Relaxed point defects in LaO2 (C2/m)

Each is one defect in a periodic cell, named by the atoms that it adds and removes. Nearby atoms may have rearranged, and its site needn't be the most stable one. Unless it was free, the lattice is the bulk crystal's, which may come from another functional.

One interstitial Li atom (La36LiO72, charge +1), loosely relaxed in r2SCAN:
109
Lattice="0 -12.3785 0 -9.2939 -6.1893 -6.6362 1.8438 0 -13.2399" pbc="T T T"
La -6.303 -14.43 -18.345
La -6.3 -10.326 -18.346
La -6.3 -6.187 -18.347
O -7.334 -16.508 -17.056
O -7.334 -12.377 -17.057
O -7.335 -8.248 -17.057
O -3.92 -14.45 -17.047
O -3.921 -10.306 -17.048
O -3.899 -6.189 -17.041
O -5.06 -14.452 -16.082
O -5.061 -10.305 -16.083
O -5.041 -6.19 -16.07
La -6.13 -16.506 -14.78
La -2.721 -14.445 -14.771
La -6.106 -12.376 -14.793
La -2.727 -10.314 -14.772
La -6.128 -8.254 -14.78
La -2.843 -6.187 -14.592
O -7.175 -14.446 -14.188
O -3.774 -12.381 -14.175
O -7.178 -10.311 -14.189
O -0.407 -10.285 -14.186
O -7.194 -6.191 -14.164
O -0.445 -6.192 -14.154
O -0.404 -2.091 -14.186
O -3.815 -8.27 -14.11
O -3.817 -4.107 -14.111
O -6.142 -16.507 -12.315
O -2.733 -14.434 -12.326
O -6.126 -12.38 -12.349
O 0.665 -12.38 -12.34
O -2.73 -10.318 -12.326
O -6.145 -8.248 -12.316
O 0.665 -8.242 -12.317
O 0.669 -4.134 -12.317
O -2.768 -6.191 -12.246
La -7.185 -14.451 -11.727
La -3.801 -12.376 -11.717
La -7.18 -10.307 -11.728
La -0.405 -10.32 -11.724
La -3.837 -8.281 -11.66
La -7.218 -6.189 -11.712
La -0.407 -6.186 -11.695
La -3.83 -4.098 -11.661
La -0.409 -2.062 -11.724
O -8.278 -16.498 -10.43
O -4.857 -14.428 -10.412
O -8.235 -12.377 -10.449
O -1.448 -12.378 -10.419
O -4.856 -10.328 -10.412
O -8.278 -8.259 -10.429
O -1.458 -8.264 -10.418
O -4.857 -6.188 -10.385
O -1.457 -4.114 -10.416
O 0.821 -10.327 -9.455
O 0.824 -6.19 -9.45
O 0.82 -2.052 -9.455
O -5.994 -14.446 -9.446
O -2.585 -12.378 -9.449
O -5.994 -10.312 -9.446
O -2.582 -8.257 -9.432
O -6.009 -6.189 -9.433
O -2.581 -4.123 -9.432
La -7.062 -16.507 -8.172
La -3.625 -14.437 -8.155
La -7.035 -12.377 -8.159
La -0.23 -12.377 -8.155
La -3.63 -10.323 -8.154
La -7.058 -8.253 -8.174
La -0.201 -8.281 -8.193
La -0.204 -4.101 -8.19
La -3.632 -6.188 -8.14
O -8.132 -10.323 -7.55
O -8.136 -6.192 -7.557
O -1.279 -6.191 -7.585
O -8.128 -14.433 -7.55
O -4.702 -12.38 -7.538
O -1.307 -10.319 -7.542
O -4.714 -8.239 -7.543
O -4.716 -4.138 -7.543
O -1.303 -2.059 -7.542
O -7.072 -16.501 -5.726
O -3.638 -14.448 -5.703
O -7.047 -12.379 -5.713
O -0.258 -12.379 -5.697
O -3.637 -10.308 -5.702
O -7.075 -8.254 -5.728
O -0.204 -8.274 -5.746
O -0.201 -4.104 -5.745
O -3.61 -6.191 -5.594
La -1.135 -6.188 -5.227
La -4.725 -12.378 -5.09
La -1.314 -10.314 -5.099
La -4.779 -8.295 -5.137
La -4.775 -4.085 -5.138
La -1.316 -2.064 -5.099
O -2.373 -12.377 -3.805
O -2.359 -8.077 -3.793
O -2.359 -4.301 -3.794
Li -3.278 -6.19 -3.652
O -3.547 -8.06 -2.875
O -3.547 -4.32 -2.876
O -3.509 -12.378 -2.832
O -0.125 -10.297 -2.828
O -0.085 -6.189 -2.85
O -0.125 -2.083 -2.826
La -1.165 -12.377 -1.542
La -1.149 -8.229 -1.519
La -1.155 -4.15 -1.518

One interstitial Be atom (BeLa18O36, charge +2), loosely relaxed in r2SCAN:
55
Lattice="5.8886 4.1262 6.6308 4.3272 -6.1893 -6.6146 4.3272 6.1893 -6.6146" pbc="T T T"
O 8.807 2.044 -10.402
O 7.651 -2.029 -9.414
O 7.688 2.068 -9.41
La 10.046 2.046 -8.166
La 6.637 0.043 -8.096
La 6.594 4.073 -8.127
O 5.473 -1.987 -7.587
O 8.96 0.004 -7.56
O 8.93 4.113 -7.524
O 5.475 2.052 -7.422
O 6.512 -4.094 -5.767
O 6.605 0.003 -5.673
O 10.009 2.018 -5.715
O 6.557 4.093 -5.697
O 13.443 4.134 -5.68
La 8.818 3.922 -5.176
La 5.489 -2.02 -5.086
La 8.919 0.006 -5.068
La 5.526 6.168 -5.113
La 5.489 2.036 -5.006
La 12.299 2.114 -5.003
O 7.957 6.197 -3.935
Be 9.661 6.207 -3.915
O 7.866 -2.069 -3.771
O 11.214 -0.003 -3.753
O 4.458 4.157 -3.774
O 11.263 4.202 -3.786
O 4.45 -0.022 -3.73
O 7.869 2.055 -3.747
O 10.065 4.798 -3.131
O 10.042 7.624 -3.138
O 6.73 -2.047 -2.808
O 3.299 -0.031 -2.779
O 10.089 0.002 -2.769
O 6.737 2.049 -2.776
O 6.938 6.196 -2.838
La 2.221 2.074 -1.579
La 5.699 4.148 -1.558
La 9.048 -2.045 -1.484
La 5.65 -0.004 -1.506
La 9.045 2.043 -1.469
La 9.013 6.18 -1.213
O 1.154 -0.069 -0.968
O 7.967 -0.009 -0.852
O 4.588 2.067 -0.934
O 8.004 4.099 -0.817
O 8.027 8.277 -0.822
O 9.09 2.062 0.948
O 5.655 4.167 0.894
O 9.011 6.181 1.097
O 5.611 0.011 1.18
La 4.451 2.262 1.402
La 8.112 -0.009 1.557
La 7.945 4.077 1.617
O 6.936 1.982 2.819

One interstitial Be atom (BeLa18O36), loosely relaxed in r2SCAN:
55
Lattice="5.8886 4.1262 6.6308 4.3272 -6.1893 -6.6146 4.3272 6.1893 -6.6146" pbc="T T T"
O 7.677 -1.969 -9.503
O 7.664 1.973 -9.518
La 6.654 4.001 -8.261
La 6.601 -0.003 -8.169
La 10.049 2.037 -8.131
O 8.937 -0.009 -7.575
O 8.992 3.973 -7.555
O 5.544 -2.062 -7.489
O 5.569 2.059 -7.455
O 6.743 4.735 -5.883
O 6.685 -0.011 -5.787
O 9.983 2.025 -5.679
O 13.175 4.133 -5.603
La 5.449 -1.912 -5.052
La 8.932 -0.033 -5.106
La 12.248 2.029 -5.095
La 8.916 4.174 -5.105
La 5.456 1.892 -5.02
La 5.131 6.191 -4.786
O 4.489 -0.016 -4.046
O 7.813 -2.143 -3.859
O 7.83 2.112 -3.862
O 4.469 -3.985 -3.837
O 4.486 3.988 -3.817
O 11.219 4.14 -3.78
O 7.981 6.209 -3.678
O 6.703 -2.079 -2.859
O 10.16 0.005 -2.834
O 6.739 2.087 -2.838
O 10.108 4.116 -2.779
O 6.775 6.184 -2.799
La 2.324 2.193 -1.651
La 5.525 0.001 -1.633
La 9.017 -2.054 -1.512
O 3.182 0.004 -1.501
La 9.071 2.042 -1.543
La 5.759 4.15 -1.497
La 9.117 6.197 -1.507
O 7.971 0.013 -0.945
O 4.655 2.218 -0.949
O 8.065 4.121 -0.874
O 8.015 8.239 -0.896
O 0.865 -0.008 -0.672
Be 2.398 0 -0.141
O 2.412 1.469 0.72
O 5.627 0.014 0.862
O 9.048 2.051 0.876
O 5.7 4.139 0.928
O 9.054 6.195 0.921
La 7.901 0.034 1.461
La 4.593 2.036 1.501
La 8.057 4.124 1.527
O 6.985 2.084 2.79
O 6.976 6.142 2.819
O 5.864 2.064 3.777

One interstitial Be atom (BeLa18O36, charge +1, atomic moments summing to 0.9 μB), loosely relaxed in r2SCAN:
55
Lattice="5.8886 4.1262 6.6308 4.3272 -6.1893 -6.6146 4.3272 6.1893 -6.6146" pbc="T T T"
O 8.814 2.083 -10.374
O 7.637 -2.034 -9.402
O 7.687 2.065 -9.391
La 6.579 0.052 -8.095
La 10.02 2.021 -8.137
La 6.574 4.079 -8.132
O 5.474 -1.996 -7.576
O 8.9 4.145 -7.507
O 8.82 0.011 -7.447
O 5.428 2.061 -7.432
O 6.503 -4.083 -5.747
O 10.009 2.018 -5.69
O 6.543 4.077 -5.692
O 13.508 4.122 -5.676
O 6.557 0.012 -5.643
La 8.798 3.948 -5.159
La 5.484 -2.013 -5.065
La 8.896 0.005 -5.041
La 5.438 2.04 -5.025
La 12.324 2.114 -5.015
La 5.618 6.166 -4.992
O 8.121 6.194 -4.107
Be 9.711 6.201 -4.035
O 7.87 -2.075 -3.754
O 11.229 0.001 -3.754
O 4.437 4.117 -3.769
O 11.325 4.178 -3.808
O 4.441 -0.012 -3.733
O 7.857 2.062 -3.747
O 10.127 4.803 -3.191
O 10.11 7.604 -3.197
O 6.729 -2.054 -2.795
O 3.289 -0.028 -2.785
O 10.108 0 -2.765
O 6.721 2.057 -2.781
O 6.579 6.189 -2.565
La 2.225 2.057 -1.563
La 9.087 -2.051 -1.467
La 5.675 -0.005 -1.507
La 9.051 2.047 -1.479
La 5.654 4.179 -1.53
La 8.924 6.185 -1.337
O 1.19 -0.063 -0.961
O 8.02 -0.012 -0.886
O 4.57 2.029 -0.914
O 7.998 4.091 -0.841
O 8.028 8.29 -0.838
O 9.105 2.078 0.927
O 5.657 4.169 0.918
O 8.974 6.181 1.023
O 5.796 0.006 1.072
La 4.443 2.23 1.423
La 8.176 -0.023 1.546
La 7.952 4.092 1.6
O 7 2.007 2.804

One interstitial N atom (La18NO36, charge -3), loosely relaxed in r2SCAN:
55
Lattice="5.8886 4.1262 6.6308 4.3272 -6.1893 -6.6146 4.3272 6.1893 -6.6146" pbc="T T T"
O 8.682 2.103 -10.378
O 7.613 -2.043 -9.403
O 7.552 2.02 -9.405
La 6.477 0 -8.081
La 9.923 1.955 -8.123
La 6.584 4.157 -8.105
O 8.866 4.098 -7.6
O 5.47 2.093 -7.511
O 5.523 -2.12 -7.417
O 8.648 -0.008 -7.315
O 9.988 2.001 -5.687
O 6.444 -0.002 -5.576
O 13.405 4.144 -5.638
O 6.596 4.153 -5.642
La 12.309 2.039 -5.076
La 5.471 2.105 -5.097
La 9.035 4.205 -5.102
La 5.455 -2.132 -5.042
La 8.84 -0.005 -5.004
La 5.551 6.212 -4.912
O 8.351 6.19 -4.015
O 4.365 -0.006 -3.863
O 7.856 -2.08 -3.753
O 7.84 2.079 -3.786
O 11.401 3.967 -3.813
O 4.4 4.082 -3.783
N 9.821 6.191 -3.738
O 10.294 3.599 -2.916
O 6.696 -2.127 -2.81
O 3.292 0.038 -2.818
O 10.157 -0.002 -2.78
O 6.691 2.124 -2.828
O 6.296 6.198 -2.566
La 5.704 0 -1.72
La 8.881 6.21 -1.634
La 9.116 -2.053 -1.465
La 2.285 2.043 -1.455
La 9.057 2.037 -1.499
La 5.609 4.241 -1.51
O 8.078 -0.021 -1.026
O 4.566 2.094 -0.954
O 7.982 4.103 -0.911
O 7.974 8.298 -0.895
O 1.231 0.032 -0.786
O 5.778 -0.017 0.429
O 9.018 2.03 0.919
O 5.667 4.2 0.928
O 9.062 6.204 0.945
O 2.301 2.045 1.016
La 4.73 1.991 1.533
La 7.977 4.161 1.52
La 7.806 -0.011 1.597
O 7.103 2.215 2.795
O 6.971 6.193 2.868
O 6.011 2.583 3.714

One interstitial N atom (La18NO36, charge -1), loosely relaxed in r2SCAN:
55
Lattice="5.8886 4.1262 6.6308 4.3272 -6.1893 -6.6146 4.3272 6.1893 -6.6146" pbc="T T T"
O 8.734 2.088 -10.417
O 7.603 -2.031 -9.433
O 7.608 2.112 -9.434
La 6.503 0.042 -8.165
La 9.958 2.092 -8.152
La 6.578 4.156 -8.116
O 8.834 0.008 -7.559
O 8.89 4.16 -7.519
O 5.503 -2.062 -7.398
O 5.508 2.15 -7.383
O 9.921 2.055 -5.805
O 6.579 -4.108 -5.676
O 6.541 0.039 -5.673
O 6.579 4.192 -5.656
O 13.422 4.163 -5.747
La 5.471 -2.039 -5.058
La 8.866 0.047 -5.101
La 12.253 2.125 -5.061
La 5.484 6.227 -5.089
La 5.472 2.119 -5.047
La 8.924 4.162 -5.033
O 7.832 -2.031 -3.791
O 4.417 0.032 -3.807
O 7.803 2.083 -3.76
O 4.414 4.182 -3.786
N 11.201 4.155 -3.833
O 7.824 6.235 -3.75
O 10.545 3.04 -3.241
O 10.604 5.283 -3.203
O 6.706 -2.029 -2.806
O 3.284 0.041 -2.83
O 10.099 0.001 -2.816
O 6.676 2.101 -2.78
O 6.671 6.236 -2.801
La 9.067 -2.026 -1.516
La 5.636 0.035 -1.531
La 9.065 2.043 -1.512
La 2.24 2.12 -1.524
La 5.653 4.18 -1.534
La 9.071 6.28 -1.502
O 8.053 4.164 -0.965
O 1.199 0.039 -0.924
O 7.966 0.017 -0.917
O 4.56 2.129 -0.929
O 7.971 8.301 -0.917
O 5.6 0.08 0.824
O 9.006 2.085 0.946
O 5.649 4.172 0.892
O 9.012 6.243 0.957
La 4.564 2.092 1.53
La 7.967 4.162 1.532
La 7.928 0.007 1.558
O 6.915 2.134 2.833
O 6.906 6.192 2.827
O 5.783 2.139 3.807

One interstitial N atom (La18NO36, charge +1), loosely relaxed in r2SCAN:
55
Lattice="5.8886 4.1262 6.6308 4.3272 -6.1893 -6.6146 4.3272 6.1893 -6.6146" pbc="T T T"
O 8.827 2.046 -10.42
O 7.689 2.119 -9.45
La 6.568 0.023 -8.164
La 10.009 2.074 -8.145
La 6.564 4.178 -8.128
O 8.875 0.043 -7.557
O 5.487 -2.049 -7.512
O 5.427 2.099 -7.54
O 8.944 4.237 -7.426
O 6.542 -4.049 -5.653
O 6.543 0.044 -5.731
O 9.972 2.069 -5.724
O 13.498 4.002 -5.739
O 6.581 4.078 -5.705
La 5.456 -1.993 -5.1
La 8.868 0.048 -5.105
La 5.424 2.049 -5.118
La 12.317 2.01 -5.094
La 5.568 6.145 -5.059
La 8.831 3.983 -5.024
O 7.769 -1.929 -3.792
O 4.441 0.005 -3.786
O 11.225 0.031 -3.77
O 7.812 2.038 -3.782
O 11.269 4.025 -3.812
O 4.423 4.081 -3.807
N 10.253 6.451 -3.834
O 7.769 6.186 -3.721
O 6.659 -2.053 -2.816
O 3.308 -0.003 -2.817
O 10.104 0.048 -2.791
O 6.672 2.05 -2.829
O 10.137 3.969 -2.839
O 3.302 4.099 -2.819
O 6.634 6.163 -2.762
La 9.168 -2.102 -1.628
La 5.657 0.011 -1.623
La 9.042 2.044 -1.503
La 2.239 2.075 -1.507
La 5.614 4.121 -1.544
La 8.973 6.056 -1.476
O 8.039 8.2 -0.992
O 7.945 -0.043 -0.893
O 7.923 4.055 -0.884
O 1.282 0.031 -0.808
O 4.596 1.98 -0.785
O 5.537 4.199 0.821
O 9.021 2.032 0.968
O 8.97 6.107 0.964
La 8.316 -0.158 1.434
O 5.727 0.086 1.434
La 4.433 2.326 1.599
La 7.824 4.088 1.644
O 6.84 1.085 3.003
O 6.205 3.103 3.358

One interstitial N atom (La18NO36, charge -2, atomic moments summing to 0.8 μB), loosely relaxed in r2SCAN:
55
Lattice="5.8886 4.1262 6.6308 4.3272 -6.1893 -6.6146 4.3272 6.1893 -6.6146" pbc="T T T"
O 8.783 2.103 -10.368
O 7.64 -2.034 -9.392
O 7.652 2.038 -9.391
La 6.56 0.001 -8.098
La 10.025 1.94 -8.142
La 6.608 4.125 -8.078
O 5.516 -2.05 -7.488
O 5.474 2.041 -7.544
O 8.939 4.112 -7.522
O 8.773 -0.004 -7.345
O 6.526 -3.996 -5.655
O 10.041 1.993 -5.669
O 6.521 3.994 -5.684
O 13.412 4.109 -5.658
O 6.539 0.007 -5.615
La 5.479 2.05 -5.051
La 8.967 4.068 -5.093
O 7.904 6.184 -5.132
La 5.502 -2.047 -5.025
La 8.893 -0.001 -5.008
La 12.335 2.052 -5.049
La 5.527 6.184 -4.943
N 8.523 6.182 -3.923
O 7.881 2.058 -3.757
O 4.429 4.081 -3.769
O 11.303 4.112 -3.781
O 7.895 -2.057 -3.74
O 4.426 0.001 -3.739
O 6.753 -2.08 -2.774
O 3.302 0.006 -2.753
O 10.181 0 -2.767
O 6.738 2.089 -2.793
O 10.194 3.994 -2.79
O 6.436 6.185 -2.618
La 9.029 6.188 -1.57
La 9.132 -2.077 -1.477
La 5.733 0.002 -1.497
La 9.099 2.076 -1.501
La 5.69 4.248 -1.529
La 2.29 2.069 -1.441
O 8.135 -0.005 -0.969
O 4.612 2.08 -0.899
O 8.026 4.129 -0.875
O 8.037 8.246 -0.872
O 1.232 0.009 -0.833
O 5.979 0.02 0.764
O 9.078 2.089 0.938
O 5.715 4.2 0.947
O 9.055 6.186 0.951
La 8.058 -0.004 1.548
La 4.649 2.118 1.534
La 8.002 4.144 1.574
O 7.001 2.069 2.847
O 6.995 6.195 2.88
O 5.9 2.196 3.846

One interstitial N atom (La18NO36, atomic moments summing to 0.8 μB), loosely relaxed in r2SCAN:
55
Lattice="5.8886 4.1262 6.6308 4.3272 -6.1893 -6.6146 4.3272 6.1893 -6.6146" pbc="T T T"
O 8.733 2.088 -10.414
O 7.604 -1.988 -9.431
O 7.599 2.064 -9.441
La 9.976 2.102 -8.162
La 6.538 4.149 -8.162
La 6.597 0.04 -8.03
O 8.851 4.154 -7.551
O 8.883 0.023 -7.518
O 5.511 -2.034 -7.405
O 5.49 2.107 -7.408
O 9.933 2.105 -5.791
O 6.571 -4.1 -5.678
O 6.537 4.178 -5.698
O 13.395 4.165 -5.726
O 6.576 0.043 -5.647
La 8.811 4.165 -5.157
La 8.905 0.052 -5.06
La 12.277 2.1 -5.081
La 5.469 6.235 -5.093
La 5.466 -2.041 -5.044
La 5.462 2.109 -5.045
O 7.836 -2.034 -3.788
O 4.415 0.034 -3.806
O 11.239 0.02 -3.779
O 7.828 2.132 -3.765
O 4.416 4.175 -3.783
N 11.134 4.162 -3.785
O 7.828 6.197 -3.77
O 10.613 3.061 -3.225
O 10.618 5.268 -3.228
O 6.709 -2.025 -2.804
O 3.282 0.045 -2.829
O 10.114 0.028 -2.798
O 6.695 2.101 -2.792
O 6.685 6.236 -2.81
La 9.069 -2.018 -1.526
La 5.635 0.037 -1.539
La 9.054 2.046 -1.492
La 2.24 2.115 -1.518
La 5.668 4.17 -1.53
La 9.032 6.272 -1.491
O 8.05 4.155 -0.956
O 1.183 0.038 -0.927
O 7.969 0.03 -0.914
O 4.563 2.121 -0.933
O 7.978 8.3 -0.913
O 5.598 0.039 0.824
O 9.005 2.083 0.946
O 5.651 4.165 0.906
O 9.014 6.248 0.956
La 7.949 0.036 1.532
La 4.56 2.086 1.52
La 7.965 4.163 1.539
O 6.898 2.112 2.817
O 5.773 2.114 3.798

One interstitial B atom (BLa18O36, charge +3), loosely relaxed in r2SCAN:
55
Lattice="5.8886 4.1262 6.6308 4.3272 -6.1893 -6.6146 4.3272 6.1893 -6.6146" pbc="T T T"
O 8.74 2.232 -10.417
O 7.701 -1.991 -9.46
O 7.681 1.826 -9.473
La 6.649 3.89 -8.492
La 6.6 -0.01 -8.096
La 10.024 2.044 -8.068
O 8.855 4.013 -7.703
O 5.496 -2.031 -7.549
O 8.912 -0.005 -7.454
O 5.546 2.122 -7.514
B 7.334 5.504 -6.412
O 6.802 4.363 -5.764
O 6.492 -4.033 -5.654
O 6.569 0.069 -5.685
O 13.527 4.207 -5.749
O 10.063 2.05 -5.647
La 5.485 -1.969 -5.105
La 8.917 -0.013 -5.064
La 5.498 2.086 -5.103
La 12.392 2.069 -5.067
La 9.007 3.933 -4.895
La 5.413 6.375 -4.76
O 4.43 0.06 -3.897
O 7.842 -2.023 -3.809
O 7.852 2.068 -3.788
O 4.508 4.156 -3.813
O 11.238 4.278 -3.833
O 11.257 0.019 -3.721
O 7.754 6.227 -3.679
O 3.309 0.013 -2.912
O 6.732 -2.056 -2.815
O 6.713 2.062 -2.834
O 10.174 4.169 -2.785
O 10.178 -0.139 -2.7
O 6.701 6.239 -2.63
La 5.518 0.007 -1.667
La 2.325 2.171 -1.551
La 8.932 -2.035 -1.548
La 9.047 2.042 -1.485
La 5.702 4.143 -1.48
La 9.078 6.228 -1.491
O 4.61 2.13 -0.917
O 8.053 4.121 -0.911
O 8.039 8.324 -0.868
O 7.771 -0.043 -0.798
O 2.076 -0.113 -0.638
O 4.232 -0.155 0.546
O 9.037 2.053 0.908
O 9.073 6.22 0.929
O 5.651 4.124 0.955
La 8.118 0.001 1.508
La 4.442 2.148 1.539
La 7.95 4.159 1.499
O 6.786 1.816 2.682
O 5.834 2.163 3.778

One interstitial B atom (BLa18O36, charge +1), loosely relaxed in r2SCAN:
55
Lattice="5.8886 4.1262 6.6308 4.3272 -6.1893 -6.6146 4.3272 6.1893 -6.6146" pbc="T T T"
O 8.792 2.083 -10.382
O 7.637 -1.939 -9.45
O 7.645 1.932 -9.456
La 6.641 3.852 -8.263
La 6.576 -0.004 -8.126
La 10.019 2.037 -8.086
O 8.901 4.026 -7.573
O 5.476 -2.009 -7.541
O 8.918 -0.008 -7.487
O 5.492 2.005 -7.528
O 6.486 -4.083 -5.711
O 6.576 -0.004 -5.682
O 9.973 2.081 -5.67
O 6.481 4.091 -5.701
O 13.482 4.122 -5.744
La 5.473 -2.045 -5.066
La 8.889 0.002 -5.061
La 12.285 2.088 -5.098
La 8.835 4.17 -5.111
La 5.482 2.045 -5.048
La 5.417 6.188 -4.814
O 7.843 -2.085 -3.793
O 4.424 -0.012 -3.816
O 7.833 2.062 -3.777
O 4.459 4.11 -3.759
O 11.25 4.128 -3.791
O 7.806 6.199 -3.738
O 6.732 -2.072 -2.789
O 10.177 -0.054 -2.756
O 3.313 -0.001 -2.818
O 6.701 2.067 -2.795
O 10.094 4.14 -2.846
O 6.717 6.193 -2.723
La 8.994 -2.056 -1.567
La 2.312 2.335 -1.635
La 5.558 -0.001 -1.498
La 9.026 2.062 -1.526
La 5.71 4.144 -1.458
La 9.07 6.179 -1.493
O 7.97 -0.039 -0.936
O 4.576 2.161 -0.942
O 8.011 4.127 -0.878
O 8.007 8.28 -0.899
O 1.587 -0.004 -0.834
B 2.765 -0.005 -0.295
O 5.708 0.002 0.932
O 9.035 2.047 0.924
O 9.036 6.211 0.941
O 5.643 4.105 0.968
La 7.972 -0.019 1.486
La 4.51 2.012 1.497
La 7.966 4.116 1.561
O 6.944 2.025 2.839
O 6.946 6.213 2.843
O 5.838 2.105 3.842

One interstitial B atom (BLa18O36, charge -1), loosely relaxed in r2SCAN:
55
Lattice="5.8886 4.1262 6.6308 4.3272 -6.1893 -6.6146 4.3272 6.1893 -6.6146" pbc="T T T"
O 8.789 2.111 -10.324
O 7.589 2.084 -9.425
O 7.654 -2.051 -9.346
La 6.514 0.037 -8.089
La 9.957 1.967 -8.091
La 6.469 4.142 -8.098
O 5.519 -2.042 -7.458
O 5.431 2.089 -7.499
O 8.771 4.079 -7.519
O 8.754 0.017 -7.374
O 12.209 2.098 -7.367
O 10.453 5.371 -5.868
O 6.487 0.066 -5.62
O 9.961 1.984 -5.613
O 13.582 4.024 -5.599
O 6.518 4.088 -5.628
O 6.511 -4.023 -5.538
La 5.384 2.067 -5.061
La 8.801 3.878 -5.058
La 5.46 -1.955 -5.01
La 8.845 0.064 -4.977
La 12.3 2.063 -4.991
La 5.668 6.188 -4.909
O 8.778 6.3 -4.461
O 4.405 0.043 -3.731
O 7.765 2.012 -3.699
O 11.242 4.007 -3.658
O 4.444 4.087 -3.722
O 7.758 -1.759 -3.621
O 3.246 -0.028 -2.794
O 10.172 0.006 -2.757
O 10.052 4.113 -2.758
O 6.638 -2.08 -2.71
O 6.628 2.078 -2.743
O 6.609 6.206 -2.63
La 8.958 6.347 -1.647
La 5.679 -0.021 -1.512
La 9.08 2.107 -1.48
La 5.667 4.256 -1.489
La 9.162 -2.133 -1.437
La 2.279 2.07 -1.426
O 8.096 0.049 -0.948
O 7.971 4.145 -0.871
O 1.285 0.048 -0.78
O 4.567 1.993 -0.74
O 8.997 6.198 0.939
O 9.136 2.136 0.969
O 5.659 4.288 0.986
La 8.359 -0.074 1.457
B 5.668 0.211 1.521
La 7.97 4.174 1.502
O 6.443 1.33 1.579
La 4.407 2.512 1.783
O 6.993 6.203 2.898
O 5.71 2.259 4.036

One interstitial B atom (BLa18O36, charge +2, atomic moments summing to 0.9 μB), loosely relaxed in r2SCAN:
55
Lattice="5.8886 4.1262 6.6308 4.3272 -6.1893 -6.6146 4.3272 6.1893 -6.6146" pbc="T T T"
O 8.751 2.132 -10.425
O 7.655 1.899 -9.46
La 6.628 3.942 -8.504
La 6.496 -0.012 -8.189
La 9.95 2.065 -8.069
O 8.822 4.084 -7.838
O 5.48 -2.069 -7.539
O 8.857 0.013 -7.48
O 5.535 2.162 -7.523
O 12.298 2.16 -7.499
B 7.559 5.411 -6.372
O 13.687 4.203 -5.911
O 6.49 -4.038 -5.658
O 6.517 0.077 -5.729
O 6.955 4.311 -5.723
O 10.018 2.052 -5.648
La 5.459 -1.977 -5.116
La 8.866 0.005 -5.095
La 5.51 2.104 -5.12
La 12.378 2.134 -5.086
La 5.507 6.33 -4.832
La 9.14 3.925 -4.64
O 11.454 4.214 -4.082
O 7.799 -2.013 -3.863
O 4.431 0.082 -3.933
O 4.487 4.182 -3.819
O 11.242 0.04 -3.733
O 7.841 1.991 -3.746
O 7.778 6.258 -3.655
O 6.694 -2.049 -2.86
O 3.317 0.076 -2.944
O 3.352 4.155 -2.851
O 6.691 2.093 -2.809
O 10.174 -0.166 -2.71
O 6.688 6.254 -2.64
O 9.932 4.121 -2.418
La 5.496 0.018 -1.672
La 8.883 -2.038 -1.624
La 2.312 2.164 -1.553
La 5.635 4.176 -1.487
La 9.049 6.232 -1.45
La 9.009 2.042 -1.421
O 4.589 2.129 -0.89
O 7.745 -0.066 -0.813
O 7.92 4.132 -0.825
O 2.33 -0.124 -0.58
O 4.451 -0.243 0.64
O 9.019 2.057 0.947
O 9.073 6.236 0.935
O 5.598 4.15 0.957
La 8.145 -0.086 1.508
La 4.443 2.146 1.539
La 7.922 4.17 1.526
O 6.793 1.872 2.666
O 5.818 2.192 3.759

One interstitial Ag atom (AgLa18O36, charge +1), loosely relaxed in r2SCAN:
55
Lattice="5.8886 4.1262 6.6308 4.3272 -6.1893 -6.6146 4.3272 6.1893 -6.6146" pbc="T T T"
O 8.735 2.074 -10.402
O 7.61 -2.032 -9.439
O 7.592 2.031 -9.449
La 6.55 4.024 -8.204
La 6.578 0.002 -8.127
La 9.989 2.076 -8.137
O 5.483 -2.049 -7.519
O 8.901 -0.001 -7.532
O 5.481 2.045 -7.53
O 8.898 4.125 -7.543
O 6.562 -4.129 -5.669
O 6.555 -0.004 -5.688
O 9.976 2.049 -5.697
O 6.565 4.132 -5.677
O 13.346 4.138 -5.67
La 5.469 -2.074 -5.078
La 8.877 -0.002 -5.083
La 12.29 2.049 -5.087
La 5.481 2.067 -5.09
La 8.919 4.024 -4.999
La 5.358 6.191 -4.959
O 7.865 -2.037 -3.766
O 4.446 -0.002 -3.807
O 7.849 2.031 -3.774
O 4.42 4.109 -3.783
O 11.233 4.113 -3.772
O 7.823 6.185 -3.762
O 6.722 -2.078 -2.814
O 3.308 0.001 -2.836
O 10.118 0.008 -2.805
O 6.711 2.077 -2.815
O 10.11 4.119 -2.784
O 6.686 6.188 -2.789
La 5.775 -0.005 -1.64
La 2.215 2.165 -1.594
La 9.097 -2.074 -1.493
La 9.054 2.077 -1.499
La 5.655 4.113 -1.509
La 9.033 6.183 -1.517
O 1.214 0 -0.894
O 8.004 -0.014 -0.91
O 4.565 2.053 -0.919
O 7.979 4.123 -0.898
O 7.991 8.261 -0.903
Ag 3.401 -0.002 0.009
O 5.587 -0.003 0.909
O 9.026 2.045 0.934
O 5.65 4.14 0.93
O 9.041 6.193 0.927
La 7.915 0.002 1.53
La 7.989 4.129 1.547
La 4.587 2.16 1.61
O 6.904 2.059 2.825
O 6.913 6.192 2.822
O 5.793 2.063 3.827
